Relaxed structures: KMnSbCl6

One point defect at a time was put into KMnSbCl6: K interstitial; H interstitial; Cu interstitial. The perfect cell has 27 atoms. Its lattice was held, and the atoms relaxed.

KMnSbCl6 (P312), spin-polarized, relaxed in r2SCAN (VASP):
{"group": "P312", "cell": {"a": 6.761, "c": 6.768}, "sites": [["Cl", "6l", 0.3758, 0.0139, 0.2822], ["K", "1a", 0, 0, 0], ["Mn", "1f", "2/3", "1/3", 0.5], ["Sb", "1d", "1/3", "2/3", 0.5]]}

KMnSbCl6 (P312), spin-polarized, relaxed in PBEsol (VASP):
{"group": "P312", "cell": {"a": 6.706, "c": 6.778}, "sites": [["Cl", "6l", 0.3784, 0.0167, 0.2845], ["K", "1a", 0, 0, 0], ["Mn", "1f", "2/3", "1/3", 0.5], ["Sb", "1d", "1/3", "2/3", 0.5]]}

A neutral K interstitial in KMnSbCl6 (P312), 27-atom cell, spin-polarized, relaxed in r2SCAN (VASP):
{"group": "R32", "cell": {"a": 11.71, "c": 20.303}, "sites": [["Cl", "18f", 0.0536, 0.205, 0.7572], ["Cl", "18f", 0.0796, 0.5303, 0.7263], ["Cl", "18f", 0.1049, 0.8903, 0.3953], ["K", "3b", 0, 0, 0.5], ["K", "9e", 0, 0.6522, 0.5], ["Mn", "9d", 0, 0.3427, 0], ["Sb", "3a", 0, 0, 0], ["Sb", "6c", 0, 0, 0.313]]}

A neutral K interstitial in KMnSbCl6 (P312), 27-atom cell, spin-polarized, relaxed in PBEsol (VASP):
{"group": "R32", "cell": {"a": 11.615, "c": 20.333}, "sites": [["Cl", "18f", 0.0504, 0.2072, 0.7562], ["Cl", "18f", 0.08, 0.5301, 0.725], ["Cl", "18f", 0.1036, 0.8904, 0.3945], ["K", "3b", 0, 0, 0.5], ["K", "9e", 0, 0.6481, 0.5], ["Mn", "9d", 0, 0.3431, 0], ["Sb", "3a", 0, 0, 0], ["Sb", "6c", 0, 0, 0.3139]]}

A neutral H interstitial in KMnSbCl6 (P312), 27-atom cell, spin-polarized, relaxed in r2SCAN (VASP):
28
Lattice="6.7609 0 6.7676 -3.3804 5.8551 6.7676 -3.3804 -5.8551 6.7676" pbc="T T T"
Cl -2.325 3.877 4.807
Cl -1.981 -3.593 4.883
Cl 0.793 2.54 5.522
K -3.375 -5.636 6.785
K -0.068 -0.233 6.808
Cl -1.252 2.045 8.638
Cl 2.309 3.579 8.609
Cl 2.5 0.099 8.652
Cl -4.3 0.179 8.719
Cl -1.101 -2.437 8.785
Cl 5.548 1.964 8.994
Mn 0.28 -4.038 9.817
Sb 0.069 3.856 9.974
Sb 3.447 -1.908 10.096
Mn -3.363 1.99 10.086
Mn 3.375 1.942 10.182
Sb -3.417 -1.923 10.432
H -0.991 -4.283 10.701
Cl 1.171 -5.729 11.275
Cl 1.217 -2.316 11.479
Cl -2.144 3.772 11.46
Cl 1.318 2.141 11.598
Cl 4.143 0.05 11.71
Cl -2.498 0.199 11.686
K 0.129 -0.118 13.445
Cl -4.009 -0.048 15.106
Cl -1.156 2.185 15.178
Cl 2.299 3.795 15.426

A neutral H interstitial in KMnSbCl6 (P312), 27-atom cell, spin-polarized, relaxed in PBEsol (VASP):
28
Lattice="6.706 0 6.7776 -3.353 5.8076 6.7776 -3.353 -5.8076 6.7776" pbc="T T T"
Cl -2.349 3.806 4.781
Cl -1.941 -3.575 4.878
Cl 0.801 2.474 5.497
K -3.346 -5.623 6.78
K -0.068 -0.235 6.816
Cl 2.278 3.531 8.605
Cl 2.498 0.103 8.669
Cl -4.24 0.162 8.747
Cl -1.274 2.029 8.654
Cl -1.091 -2.386 8.874
Mn 0.294 -3.99 9.854
Sb 0.057 3.829 9.99
Sb 3.43 -1.891 10.114
Mn -3.329 1.956 10.11
Mn 3.349 1.932 10.168
Sb -3.388 -1.919 10.418
H -0.948 -4.157 10.777
Cl 1.125 -5.677 11.297
Cl 1.219 -2.318 11.499
Cl -2.125 3.701 11.483
Cl 1.303 2.111 11.568
Cl 4.114 0.084 11.698
Cl -2.481 0.195 11.689
K 0.131 -0.114 13.467
Cl -4.005 0.023 15.189
Cl -1.151 2.184 15.216
Cl 2.296 3.733 15.469
Cl 2.132 -3.842 15.742

A neutral Cu interstitial in KMnSbCl6 (P312), 27-atom cell, spin-polarized, relaxed in r2SCAN (VASP):
{"group": "R3", "cell": {"a": 11.71, "c": 20.303}, "sites": [["Cl", "9b", 0.0678, 0.2113, 0.2392], ["Cl", "9b", 0.0767, 0.2071, 0.913], ["Cl", "9b", 0.0791, 0.2062, 0.5762], ["Cl", "9b", 0.1927, 0.41, 0.7547], ["Cl", "9b", 0.2017, 0.4386, 0.0969], ["Cl", "9b", 0.2125, 0.4378, 0.4367], ["Cu", "3a", 0, 0, 0.2106], ["K", "9b", 0.0091, 0.6533, 0.992], ["Mn", "9b", 0.0041, 0.3348, 0.5015], ["Sb", "3a", 0, 0, 0.0864], ["Sb", "3a", 0, 0, 0.5006], ["Sb", "3a", 0, 0, 0.8383]]}

A neutral Cu interstitial in KMnSbCl6 (P312), 27-atom cell, spin-polarized, relaxed in PBEsol (VASP):
{"group": "R3", "cell": {"a": 11.615, "c": 20.333}, "sites": [["Cl", "9b", 0.0708, 0.2133, 0.57], ["Cl", "9b", 0.0758, 0.2094, 0.2456], ["Cl", "9b", 0.0792, 0.2087, 0.9089], ["Cl", "9b", 0.1878, 0.4099, 0.0888], ["Cl", "9b", 0.2003, 0.4411, 0.4303], ["Cl", "9b", 0.2123, 0.4379, 0.7708], ["Cu", "3a", 0, 0, 0.5458], ["K", "9b", 0.0081, 0.6536, 0.3257], ["Mn", "9b", 0.0051, 0.3343, 0.8356], ["Sb", "3a", 0, 0, 0.1716], ["Sb", "3a", 0, 0, 0.4222], ["Sb", "3a", 0, 0, 0.8333]]}
